Relaxed structures from a DFT study of an O vacancy in amorphous In-Ga-Zn oxide (In:Ga:Zn = 1:2:1)

They can include metastable forms and reference structures, such as a clean host or a free molecule. Learned potentials proposed many of the starting structures, and made any amorphous part.

A periodic cell (Ga36In18O98Zn18, charge +2), relaxed in r2SCAN:
170
Lattice="12.8322 0 0 0 12.8322 0 0 0 12.8322" pbc="T T T"
Zn 7.603 1.436 0.061
O 6.56 7.868 0.153
O 9.508 7.082 0.265
O 11.798 9.101 0.281
Ga 2.259 12.135 0.312
O 8.654 10.117 0.361
O 12.398 6.281 0.532
O 10.586 12.475 0.58
O 5.755 10.248 0.727
Ga 10.136 2.789 0.802
O 4.551 0.14 0.932
O 4.027 8.029 0.924
O 7.736 12.505 0.872
O 6.408 2.675 0.972
O 4.417 5.224 0.976
O 1.597 3.846 1.193
In 12.428 0.199 1.312
O 1.69 0.829 1.31
O 11.811 2.233 1.3
O 2.957 10.729 1.326
O 7.385 5.508 1.44
Ga 7.301 9.363 1.365
O 1.14 8.138 1.467
Ga 9.267 11.682 1.659
Ga 4.691 11.348 1.75
In 5.66 6.738 1.897
Ga 2.687 8.988 1.865
Zn 5.075 1.672 2.035
Ga 0.089 3.433 2.124
Ga 7.32 3.808 2.097
Zn 8.948 6.532 2.099
Ga 11.932 9.327 2.088
O 8.996 2.962 2.27
Zn 3.216 4.323 2.287
In 0.218 6.426 2.456
O 10.556 10.577 2.578
O 7.33 8.022 2.675
O 7.55 10.618 2.92
O 3.754 2.636 3.014
O 11.998 4.725 2.996
O 11.523 7.78 3.026
Zn 2.257 1.441 3.176
O 9.016 0.074 3.26
O 12.082 0.069 3.391
O 1.966 5.594 3.479
O 0.163 10.102 3.478
O 4.765 11.051 3.555
O 5.955 0.744 3.698
O 6.564 3.761 3.747
O 4.864 6.123 3.741
O 2.948 8.79 3.711
Ga 9.174 1.833 3.761
O 0.677 2.592 3.762
O 9.489 5.997 3.841
Ga 7.333 12.275 3.82
Ga 11.585 11.224 4.019
Ga 7.528 9.197 4.171
Ga 10.286 7.565 4.375
Zn 10.682 4.563 4.52
Zn 3.164 6.826 4.452
Ga 12.216 1.474 4.571
O 10.668 2.493 4.609
O 2.27 0.413 4.82
Ga 4.344 9.554 4.771
Ga 5.953 5.14 4.858
O 9.089 8.839 4.944
Zn 1.134 9.224 4.892
In 4.209 12.599 4.935
Ga 6.176 2.19 5.032
In 1.291 4.287 5.021
O 8.014 1.931 5.193
O 6.102 9.12 5.305
O 7.609 11.698 5.534
O 11.072 11.056 5.731
O 12.332 5.019 5.816
O 5.635 3.727 6.042
O 6.692 6.407 5.985
O 1.214 7.575 5.985
O 11.102 7.695 5.991
O 3.896 7.992 5.984
O 4.079 10.816 6.089
O 12.598 0.903 6.247
O 5.091 1.093 6.219
O 2.074 2.851 6.357
O 2.662 5.443 6.382
O 9.57 4.462 6.5
O 1.236 10.319 6.531
Ga 1.625 1.044 6.576
Ga 12.518 6.765 6.569
In 9.419 12.033 6.571
Zn 9.041 2.65 6.686
Ga 5.606 7.704 6.781
Zn 9.713 8.889 6.85
Zn 8.233 5.776 7.023
Zn 6.74 10.669 6.969
Ga 2.72 7.142 7.255
Ga 2.765 10.859 7.375
Zn 11.268 4.465 7.465
Ga 2.794 4.039 7.562
O 2.725 12.694 7.582
O 9.351 1.039 7.661
O 8.651 10.397 7.711
In 12.43 10.607 7.672
Ga 5.91 3.585 7.862
Ga 5.082 0.655 8.05
O 8.788 7.412 7.982
O 4.482 6.798 8.119
O 6.272 8.954 8.07
O 10.953 11.919 8.228
In 11.589 1.025 8.306
O 6.511 1.899 8.323
O 11.975 6.182 8.284
O 5.918 11.863 8.318
O 7.108 4.835 8.41
O 11.144 9.141 8.447
O 0.862 1.455 8.534
O 4.245 3.668 8.561
O 11.605 3.076 8.659
O 1.799 7.461 8.857
O 3.28 9.982 8.933
O 1.693 4.346 9.031
Ga 7.597 8.246 9.197
Zn 5.159 10.357 9.268
In 10.44 7.297 9.375
In 7.978 1.047 9.496
In 9.838 10.578 9.475
O 0.684 11.412 9.487
O 4.077 1.052 9.559
In 2.091 0.216 9.72
O 8.86 2.916 9.742
Ga 0.563 2.973 9.671
In 0.55 5.941 9.944
Ga 4.909 6.602 9.867
Ga 7.979 4.492 9.977
Ga 2.402 8.747 10.067
Zn 3.464 3.346 10.323
O 6.637 7.102 10.271
O 9.285 5.768 10.438
O 8.992 8.808 10.389
O 11.366 1.102 10.523
O 8.841 12.213 10.548
In 10.665 3.131 10.746
O 12.501 4.183 10.834
O 1.76 2.154 10.898
O 4.217 5.271 10.928
O 11.717 7.084 11.03
O 4.014 8.079 10.97
O 6.04 10.111 10.958
Ga 0.066 10.815 11.153
O 11.049 10.93 11.161
O 6.662 0.638 11.273
O 1.082 9.255 11.276
O 7.023 4.543 11.548
O 3.029 12.244 11.496
In 4.632 0.75 11.598
O 1.557 6.746 11.595
Ga 10.378 12.814 11.601
In 7.292 11.461 11.944
In 7.798 6.427 12.021
O 4.036 2.68 12.134
Ga 5.219 8.943 12.198
O 9.43 1.747 12.283
Zn 10.048 9.091 12.296
Ga 10.913 5.968 12.379
Zn 5.419 4.006 12.456
In 3.3 6.38 12.47
Ga 0.263 7.856 12.462
O 10.241 4.275 12.575
O 0.498 11.764 12.701
Zn 2.076 2.491 12.768

A periodic cell (Ga36In18O98Zn18, charge +2), relaxed in HSE06:
170
Lattice="12.8322 0 0 0 12.8322 0 0 0 12.8322" pbc="T T T"
Zn 7.6 1.423 0.062
O 6.547 7.865 0.156
O 9.492 7.067 0.261
O 11.793 9.095 0.287
Ga 2.25 12.135 0.317
O 8.642 10.108 0.362
O 12.384 6.289 0.533
O 10.594 12.478 0.575
Ga 10.137 2.791 0.794
O 5.739 10.236 0.751
O 4.552 0.132 0.926
O 4.018 8.026 0.923
O 7.741 12.483 0.853
O 6.415 2.673 0.98
O 4.401 5.241 0.962
O 1.586 3.835 1.183
In 12.426 0.206 1.313
O 1.679 0.828 1.303
O 11.805 2.233 1.308
O 2.95 10.726 1.322
Ga 7.289 9.379 1.377
O 7.361 5.503 1.462
O 1.14 8.133 1.467
Ga 9.274 11.688 1.646
Ga 4.678 11.349 1.754
In 5.649 6.735 1.892
Ga 2.682 8.986 1.865
Zn 5.083 1.656 2.037
Ga 0.09 3.43 2.125
Ga 7.315 3.803 2.108
Zn 8.913 6.535 2.106
Ga 11.928 9.329 2.092
O 8.995 2.965 2.26
Zn 3.201 4.322 2.268
In 0.211 6.428 2.448
O 10.556 10.585 2.572
O 7.318 8.026 2.669
O 7.537 10.614 2.937
O 3.753 2.637 2.985
O 12.013 4.728 2.993
O 11.534 7.783 3.03
O 9.008 0.081 3.232
Zn 2.255 1.454 3.169
O 12.09 0.07 3.386
O 1.952 5.592 3.482
O 0.149 10.098 3.487
O 4.737 11.059 3.558
O 5.962 0.731 3.711
Ga 9.177 1.832 3.744
O 4.875 6.112 3.737
O 2.952 8.784 3.706
O 0.674 2.602 3.766
O 6.57 3.748 3.759
O 9.507 6.006 3.835
Ga 7.348 12.273 3.833
Ga 11.58 11.23 4.016
Ga 7.525 9.186 4.17
Zn 3.172 6.821 4.442
Ga 10.297 7.568 4.375
Zn 10.691 4.563 4.514
Ga 12.216 1.476 4.563
O 10.669 2.488 4.589
O 2.289 0.431 4.815
Ga 4.338 9.555 4.77
Ga 5.95 5.124 4.863
O 9.083 8.822 4.94
Zn 1.125 9.226 4.907
In 4.206 12.593 4.947
Ga 6.19 2.172 5.04
In 1.286 4.295 5.024
O 8.027 1.919 5.18
O 6.096 9.123 5.299
O 7.64 11.71 5.543
O 11.066 11.085 5.724
O 12.339 5.027 5.818
O 6.679 6.391 5.993
O 1.217 7.568 5.998
O 11.121 7.71 5.982
O 3.899 7.985 5.98
O 5.659 3.707 6.052
O 4.04 10.813 6.076
O 12.597 0.924 6.242
O 5.106 1.071 6.225
O 2.057 2.86 6.356
O 2.67 5.438 6.383
O 9.573 4.452 6.508
Ga 1.618 1.048 6.559
Ga 12.519 6.769 6.574
O 1.216 10.301 6.559
In 9.434 12.036 6.588
Zn 9.052 2.634 6.669
Ga 5.603 7.702 6.776
Zn 9.729 8.888 6.848
Zn 8.225 5.761 7.033
Zn 6.774 10.659 6.967
Ga 2.722 7.136 7.252
Ga 2.75 10.859 7.377
Zn 11.271 4.472 7.468
Ga 2.795 4.034 7.557
O 2.674 12.685 7.572
O 9.362 1.036 7.673
O 8.679 10.398 7.714
In 12.44 10.611 7.713
Ga 5.911 3.565 7.873
O 8.81 7.399 7.983
Ga 5.122 0.632 8.052
O 4.483 6.809 8.12
O 6.293 8.939 8.062
O 10.969 11.924 8.234
In 11.594 1.029 8.312
O 6.53 1.884 8.337
O 11.978 6.192 8.288
O 5.917 11.828 8.293
O 7.111 4.808 8.423
O 0.849 1.457 8.543
O 11.152 9.147 8.46
O 4.239 3.635 8.553
O 11.6 3.071 8.655
O 1.811 7.454 8.863
O 3.274 9.982 8.931
O 1.695 4.359 9.021
Ga 7.617 8.232 9.182
Zn 5.163 10.34 9.264
In 10.448 7.304 9.379
O 4.095 0.983 9.542
In 8.002 1.068 9.518
In 9.849 10.582 9.477
O 0.69 11.42 9.508
In 2.095 0.229 9.707
Ga 0.571 2.981 9.657
O 8.864 2.928 9.782
In 0.553 5.944 9.946
Ga 4.906 6.629 9.866
Ga 7.982 4.503 9.995
Ga 2.396 8.753 10.062
Zn 3.452 3.401 10.331
O 6.634 7.122 10.264
O 9.267 5.796 10.442
O 8.996 8.817 10.373
O 11.354 1.108 10.523
O 8.841 12.218 10.544
In 10.684 3.126 10.74
O 12.506 4.186 10.807
O 1.781 2.179 10.877
O 4.207 5.3 10.916
O 11.711 7.074 11.029
O 4.01 8.095 10.974
O 6.013 10.14 10.984
Ga 0.068 10.82 11.167
O 11.053 10.944 11.154
O 6.657 0.631 11.27
O 1.071 9.249 11.268
O 3.003 12.286 11.504
In 4.628 0.753 11.582
O 7.014 4.577 11.554
O 1.549 6.738 11.605
Ga 10.378 12.815 11.601
In 7.296 11.464 11.931
In 7.785 6.452 12.01
O 4.053 2.681 12.11
Ga 5.215 8.952 12.212
O 9.428 1.74 12.294
Zn 10.038 9.076 12.313
Ga 10.904 5.97 12.377
Zn 5.424 4.008 12.475
In 3.304 6.402 12.456
Ga 0.259 7.853 12.465
O 10.269 4.263 12.554
O 0.492 11.753 12.723
Zn 2.087 2.482 12.758

A periodic cell (Ga36In18O98Zn18, charge +2), relaxed in r2SCAN:
170
Lattice="12.8322 0 0 0 12.8322 0 0 0 12.8322" pbc="T T T"
Zn 7.551 1.518 0.01
Zn 2.139 2.301 0.035
Ga 2.243 12.123 0.03
O 6.63 7.946 0.186
O 11.824 9.055 0.295
O 9.494 7.098 0.364
O 8.673 10.19 0.392
O 10.6 12.515 0.626
O 4.543 0.174 0.723
O 5.821 10.35 0.683
Ga 10.132 2.779 0.849
O 12.407 6.249 0.763
O 4.16 8.118 0.942
O 7.718 12.594 0.859
O 6.342 2.727 0.951
O 4.375 5.286 1.004
O 1.595 3.702 1.131
O 2.931 10.776 1.24
O 1.446 7.86 1.343
In 12.466 0.177 1.371
O 1.676 0.655 1.418
O 11.787 2.238 1.403
Ga 7.333 9.408 1.391
O 7.373 5.544 1.49
Ga 4.639 11.406 1.633
Ga 9.234 11.747 1.654
Ga 2.74 9.047 1.805
In 5.659 6.786 1.929
Zn 5.087 1.602 1.975
Ga 0.107 3.468 2.149
Ga 7.269 3.832 2.102
Ga 11.741 9.369 2.076
Zn 3.226 4.224 2.235
Zn 8.919 6.589 2.224
O 8.952 2.996 2.285
O 10.455 10.616 2.626
In 0.303 6.539 2.737
O 7.39 8.05 2.704
O 3.765 2.527 2.969
O 11.43 7.818 3.011
O 7.56 10.629 2.951
Zn 2.226 1.374 3.141
O 12.149 4.737 3.189
O 9.002 0.121 3.25
O 0.129 10.141 3.319
O 2.091 5.363 3.388
O 4.772 11.076 3.443
O 12.025 0.082 3.45
O 2.992 8.828 3.637
O 5.964 0.74 3.68
O 6.489 3.782 3.746
Ga 9.146 1.871 3.773
O 0.678 2.532 3.783
O 4.87 6.249 3.788
Ga 7.355 12.286 3.837
O 9.54 6.01 3.937
Ga 11.581 11.224 4.023
Ga 7.601 9.207 4.203
Zn 3.034 6.82 4.37
Ga 10.379 7.556 4.5
Ga 12.178 1.49 4.612
Zn 10.713 4.573 4.601
O 10.63 2.501 4.668
Zn 1.065 9.15 4.69
Ga 4.365 9.561 4.674
O 2.285 0.316 4.766
In 4.249 12.589 4.843
Ga 5.88 5.168 4.871
O 0.971 7.237 4.95
Ga 6.141 2.22 5.002
In 1.252 4.262 4.989
O 9.115 8.786 5.051
O 7.97 1.939 5.195
O 6.1 9.12 5.272
O 7.685 11.668 5.528
O 11.139 10.996 5.744
O 5.584 3.728 6.047
O 12.392 4.978 5.975
O 6.639 6.389 6.04
O 3.845 7.982 5.982
O 4.069 10.815 5.998
O 11.253 7.696 6.1
O 5.05 1.079 6.195
O 12.597 0.927 6.305
O 2.766 5.324 6.309
Ga 1.633 0.918 6.428
O 1.994 2.753 6.398
O 9.493 4.43 6.494
O 1.206 9.931 6.493
Ga 12.754 6.763 6.602
In 9.497 11.965 6.592
Zn 9.056 2.59 6.681
Ga 5.595 7.753 6.741
Zn 9.774 8.797 6.949
Zn 6.825 10.614 6.94
Zn 8.204 5.775 7.055
Ga 2.869 6.972 7.24
Ga 2.719 10.676 7.22
Ga 2.853 3.914 7.496
Zn 11.15 4.501 7.478
O 2.339 12.454 7.534
O 9.397 0.983 7.671
O 8.696 10.354 7.731
In 12.477 10.416 7.723
Ga 5.939 3.594 7.854
Ga 5.225 0.614 7.995
O 1.222 7.137 7.961
O 8.756 7.391 8.033
O 6.27 8.953 8.047
O 4.451 6.837 8.199
O 6.562 1.905 8.294
O 11.046 11.825 8.25
O 6.086 11.853 8.259
In 11.617 0.945 8.359
O 7.098 4.836 8.45
O 11.763 6.068 8.428
O 11.606 3.027 8.569
O 4.27 3.571 8.559
O 11.125 9.079 8.57
O 3.341 9.93 8.807
O 0.871 1.369 8.92
O 1.822 4.298 9.083
Ga 7.586 8.28 9.223
Zn 5.197 10.441 9.227
O 4.065 0.684 9.421
Ga 0.473 3.042 9.436
In 8.02 1.059 9.5
In 10.378 7.249 9.494
In 9.825 10.569 9.51
O 0.698 11.08 9.584
In 2.114 12.701 9.697
O 8.883 2.94 9.762
In 0.452 5.942 9.893
Ga 7.943 4.486 10.028
Ga 4.831 6.937 9.966
Zn 3.492 3.952 10.296
O 6.593 7.22 10.337
O 8.984 8.796 10.436
O 11.28 1.064 10.527
O 9.189 5.779 10.515
Ga 2.588 9.656 10.52
O 8.814 12.23 10.573
In 10.686 3.105 10.792
O 12.621 4.006 10.833
O 6.14 10.131 10.888
O 4.216 5.593 11.023
O 3.958 8.338 11.051
O 6.594 0.732 11.232
O 11.685 6.989 11.166
O 10.945 10.881 11.247
Ga 12.762 10.642 11.296
O 3.064 11.277 11.276
In 4.524 0.945 11.444
O 1.024 9.133 11.37
O 6.984 4.567 11.593
O 1.492 6.562 11.55
O 2.34 0.83 11.669
Ga 10.333 12.812 11.658
O 3.935 2.931 11.882
In 7.221 11.547 11.957
In 7.79 6.454 12.065
Ga 5.308 9.028 12.2
O 9.412 1.774 12.312
Zn 10.02 9.102 12.321
Zn 5.359 4.123 12.494
Ga 0.281 7.709 12.525
O 10.314 4.26 12.609
Ga 10.918 5.986 12.605
In 3.181 6.548 12.62
O 0.439 11.731 12.685

A periodic cell (Ga36In18O98Zn18, charge +2), relaxed in HSE06:
170
Lattice="12.8322 0 0 0 12.8322 0 0 0 12.8322" pbc="T T T"
Zn 7.556 1.501 0.011
Ga 2.231 12.118 0.033
Zn 2.157 2.291 0.052
O 6.599 7.934 0.19
O 11.803 9.064 0.291
O 9.474 7.084 0.36
O 8.653 10.176 0.391
O 10.605 12.52 0.616
O 4.555 0.17 0.729
O 5.796 10.329 0.707
Ga 10.136 2.786 0.844
O 12.391 6.26 0.772
O 7.725 12.569 0.838
O 4.114 8.095 0.928
O 6.361 2.722 0.96
O 4.364 5.292 0.974
O 1.581 3.695 1.131
O 2.924 10.775 1.239
In 12.459 0.188 1.372
O 1.663 0.652 1.419
O 11.784 2.243 1.409
O 1.36 7.931 1.395
Ga 7.314 9.416 1.4
O 7.35 5.537 1.507
Ga 4.626 11.405 1.64
Ga 9.241 11.744 1.636
Ga 2.72 9.047 1.802
In 5.64 6.776 1.915
Zn 5.102 1.597 1.986
Ga 7.274 3.828 2.115
Ga 11.757 9.372 2.076
Ga 0.104 3.469 2.156
Zn 3.207 4.24 2.221
Zn 8.887 6.591 2.228
O 8.958 2.996 2.281
O 10.458 10.62 2.606
In 0.285 6.544 2.745
O 7.366 8.051 2.696
O 3.755 2.535 2.926
O 11.435 7.834 3.02
O 7.548 10.621 2.966
Zn 2.224 1.386 3.138
O 8.991 0.12 3.224
O 12.143 4.741 3.182
O 0.112 10.157 3.333
O 12.022 0.091 3.443
O 2.073 5.367 3.394
O 4.754 11.09 3.45
O 3.004 8.83 3.628
O 5.972 0.731 3.698
Ga 9.155 1.86 3.757
O 0.674 2.544 3.794
O 6.5 3.767 3.756
O 4.872 6.219 3.768
Ga 7.368 12.278 3.847
O 9.551 6.023 3.93
Ga 11.56 11.237 4.012
Ga 7.594 9.191 4.2
Zn 3.037 6.829 4.352
Ga 10.382 7.564 4.499
Ga 12.182 1.489 4.614
Zn 10.715 4.578 4.598
O 10.63 2.489 4.665
Zn 1.057 9.17 4.699
Ga 4.361 9.569 4.669
O 2.315 0.34 4.769
Ga 5.881 5.154 4.867
O 0.973 7.254 4.938
In 4.26 12.587 4.861
Ga 6.166 2.204 5.016
In 1.262 4.263 4.995
O 9.105 8.775 5.048
O 7.99 1.929 5.184
O 6.092 9.12 5.264
O 7.703 11.684 5.539
O 11.115 11.024 5.727
O 5.614 3.712 6.05
O 12.415 4.994 5.971
O 6.633 6.379 6.033
O 3.849 7.971 5.966
O 4.038 10.813 5.988
O 11.258 7.688 6.097
O 5.07 1.066 6.208
O 12.608 0.933 6.303
O 2.768 5.317 6.312
Ga 1.639 0.92 6.42
O 1.985 2.756 6.409
O 9.518 4.428 6.494
O 1.192 9.948 6.514
Zn 9.104 2.577 6.646
Ga 12.777 6.777 6.579
In 9.506 11.969 6.603
Ga 5.596 7.753 6.726
Zn 9.786 8.796 6.947
Zn 6.848 10.616 6.946
Zn 8.203 5.761 7.05
Ga 2.873 6.97 7.226
Ga 2.712 10.687 7.229
Ga 2.845 3.916 7.502
Zn 11.179 4.517 7.477
O 2.333 12.463 7.542
O 9.411 0.98 7.678
O 8.718 10.361 7.735
In 12.495 10.409 7.77
Ga 5.946 3.574 7.856
O 1.229 7.135 7.94
Ga 5.231 0.601 8.011
O 8.779 7.377 8.03
O 6.292 8.94 8.036
O 4.454 6.859 8.184
O 6.053 11.826 8.243
O 6.563 1.888 8.324
O 11.07 11.823 8.251
In 11.624 0.941 8.361
O 7.11 4.81 8.448
O 11.616 3.018 8.55
O 4.272 3.563 8.54
O 11.776 6.065 8.461
O 11.131 9.081 8.577
O 3.329 9.93 8.81
O 0.857 1.353 8.956
O 1.822 4.288 9.09
Ga 7.608 8.264 9.203
Zn 5.197 10.416 9.228
O 4.069 0.667 9.436
Ga 0.469 3.039 9.422
In 8.043 1.083 9.515
In 10.39 7.25 9.497
In 9.836 10.573 9.506
O 0.719 11.066 9.607
In 2.12 12.703 9.707
O 8.887 2.955 9.793
In 0.442 5.927 9.924
Ga 4.84 6.957 9.944
Ga 7.946 4.502 10.036
Zn 3.52 3.942 10.284
O 6.595 7.239 10.326
O 8.99 8.807 10.417
O 11.258 1.073 10.516
O 9.17 5.809 10.516
Ga 2.569 9.667 10.518
O 8.813 12.237 10.564
In 10.694 3.099 10.794
O 12.615 3.994 10.818
O 6.115 10.152 10.914
O 4.211 5.606 10.974
O 3.96 8.345 11.041
O 6.593 0.724 11.233
O 11.678 6.986 11.173
O 10.951 10.9 11.232
Ga 12.76 10.637 11.318
O 3.047 11.276 11.282
O 1.021 9.132 11.386
In 4.528 0.931 11.453
O 6.973 4.598 11.588
O 1.481 6.561 11.575
O 2.353 0.821 11.678
Ga 10.335 12.809 11.65
O 3.956 2.919 11.87
In 7.228 11.546 11.942
In 7.775 6.473 12.057
Ga 5.294 9.034 12.207
O 9.415 1.776 12.319
Zn 10.001 9.087 12.328
Zn 5.375 4.099 12.512
Ga 0.273 7.715 12.549
O 10.335 4.256 12.597
Ga 10.91 5.99 12.608
In 3.209 6.545 12.562
O 0.429 11.737 12.695

A periodic cell (Ga36In18O98Zn18), relaxed in r2SCAN:
170
Lattice="12.8322 0 0 0 12.8322 0 0 0 12.8322" pbc="T T T"
Zn 7.541 1.513 0.009
Zn 2.087 2.325 0.032
Ga 2.219 12.159 0.045
O 6.741 8.003 0.151
O 11.832 9.072 0.328
O 9.479 7.073 0.379
O 8.74 10.19 0.423
O 10.6 12.456 0.627
O 4.508 0.168 0.725
O 5.868 10.377 0.69
O 12.378 6.271 0.777
O 7.723 12.583 0.828
O 6.325 2.727 0.945
Ga 10.126 2.763 0.877
O 4.269 8.133 0.855
O 4.325 5.297 1.017
O 1.535 3.699 1.147
O 1.594 7.722 1.242
O 2.921 10.773 1.189
O 1.625 0.647 1.446
Ga 7.37 9.391 1.369
In 12.432 0.072 1.49
O 11.746 2.174 1.488
O 7.306 5.556 1.489
Ga 4.617 11.363 1.607
Ga 9.223 11.723 1.669
In 5.593 6.837 1.93
Zn 5.044 1.618 1.962
Ga 2.252 9.276 2.029
Ga 7.234 3.841 2.101
Ga 11.825 9.475 2.12
Ga 0.064 3.441 2.182
Zn 3.182 4.257 2.223
Zn 8.866 6.586 2.215
O 8.928 3.019 2.295
In 0.294 6.558 2.736
O 7.389 8.053 2.708
O 10.559 10.698 2.724
O 3.722 2.559 2.944
O 0.661 9.86 2.86
O 7.637 10.632 2.928
Zn 2.221 1.369 3.145
O 11.491 7.917 3.068
O 8.897 0.169 3.18
O 12.118 4.752 3.175
O 2.069 5.389 3.412
O 4.83 11.12 3.426
O 3.22 8.745 3.519
O 12.041 12.812 3.567
O 5.928 0.815 3.662
Ga 9.125 1.881 3.79
O 0.672 2.526 3.805
O 6.504 3.79 3.769
O 4.86 6.224 3.791
Ga 7.262 12.285 3.778
O 9.54 6.031 3.907
Ga 7.612 9.211 4.195
Zn 3.017 6.906 4.317
Ga 11.025 11.441 4.427
Ga 10.384 7.573 4.484
Ga 12.166 1.47 4.622
O 10.634 2.507 4.638
Zn 10.706 4.582 4.603
Ga 4.404 9.565 4.64
O 2.337 0.319 4.767
Zn 0.644 9.27 4.803
Ga 5.873 5.181 4.879
O 0.909 7.302 4.93
In 4.305 12.598 4.859
Ga 6.148 2.24 5.022
In 1.3 4.24 5.002
O 9.164 8.861 5.018
O 7.973 1.956 5.233
O 6.119 9.072 5.244
O 11.94 10.246 5.493
O 7.393 11.761 5.507
O 12.424 4.919 5.983
O 3.86 7.985 5.975
O 4.174 10.82 5.999
O 5.571 3.746 6.061
O 6.641 6.386 6.065
O 5.048 1.11 6.223
O 11.104 7.434 6.154
O 12.639 0.954 6.312
O 2.755 5.339 6.324
Ga 1.667 0.914 6.422
O 2.056 2.746 6.413
In 9.422 12.097 6.357
O 9.495 4.412 6.49
Ga 12.752 6.725 6.542
O 1.441 9.679 6.649
Ga 5.594 7.766 6.744
Zn 9.033 2.583 6.756
Zn 9.789 8.805 6.933
Zn 6.817 10.653 6.968
Zn 8.235 5.792 7.054
Ga 2.834 7.026 7.214
Ga 2.829 10.666 7.227
Ga 2.854 3.946 7.523
Zn 11.158 4.472 7.476
O 2.368 12.436 7.515
In 12.58 10.316 7.639
O 8.745 10.448 7.597
O 9.349 0.964 7.737
Ga 5.933 3.635 7.867
O 1.175 7.057 7.944
Ga 5.233 0.643 8.017
O 8.737 7.418 8.035
O 6.288 8.987 8.04
O 11.135 11.762 8.042
O 4.41 6.886 8.21
In 11.608 0.884 8.325
O 6.548 1.95 8.319
O 6.157 11.922 8.349
O 7.139 4.837 8.444
O 11.715 5.991 8.504
O 11.142 9.052 8.521
O 11.591 2.973 8.558
O 4.277 3.662 8.596
O 0.863 1.329 8.915
O 3.419 10.017 8.858
O 1.799 4.261 9.101
Ga 7.569 8.286 9.246
Zn 5.25 10.483 9.279
O 4.05 0.727 9.425
Ga 0.454 2.995 9.432
In 9.875 10.615 9.384
In 7.993 1.024 9.497
In 10.367 7.26 9.488
O 0.731 11.05 9.589
In 2.124 12.684 9.689
O 8.862 2.921 9.803
In 0.426 5.905 9.902
Ga 7.942 4.481 10.043
Ga 4.784 6.967 9.985
Zn 3.462 4.002 10.336
O 6.569 7.199 10.32
O 8.994 8.858 10.384
O 11.259 1.004 10.499
O 9.168 5.794 10.529
Ga 2.601 9.696 10.535
O 8.82 12.2 10.565
In 10.677 3.047 10.803
O 12.611 3.934 10.848
O 6.149 10.096 10.921
O 3.942 8.38 11.021
O 4.181 5.638 11.072
O 6.578 0.722 11.234
O 11.649 7.01 11.188
O 10.959 10.858 11.182
Ga 12.779 10.642 11.294
O 3.059 11.333 11.285
O 1.044 9.142 11.399
In 4.502 0.956 11.462
O 1.465 6.542 11.525
O 6.961 4.561 11.596
O 2.305 0.862 11.675
Ga 10.335 12.765 11.661
O 3.916 2.944 11.896
In 7.228 11.526 11.949
In 7.772 6.448 12.071
O 9.426 1.75 12.333
Ga 5.286 9 12.263
Zn 10.066 9.137 12.283
Zn 5.312 4.182 12.504
Ga 0.269 7.702 12.519
O 10.339 4.234 12.622
Ga 10.894 5.982 12.617
In 3.126 6.663 12.688
O 0.417 11.739 12.693
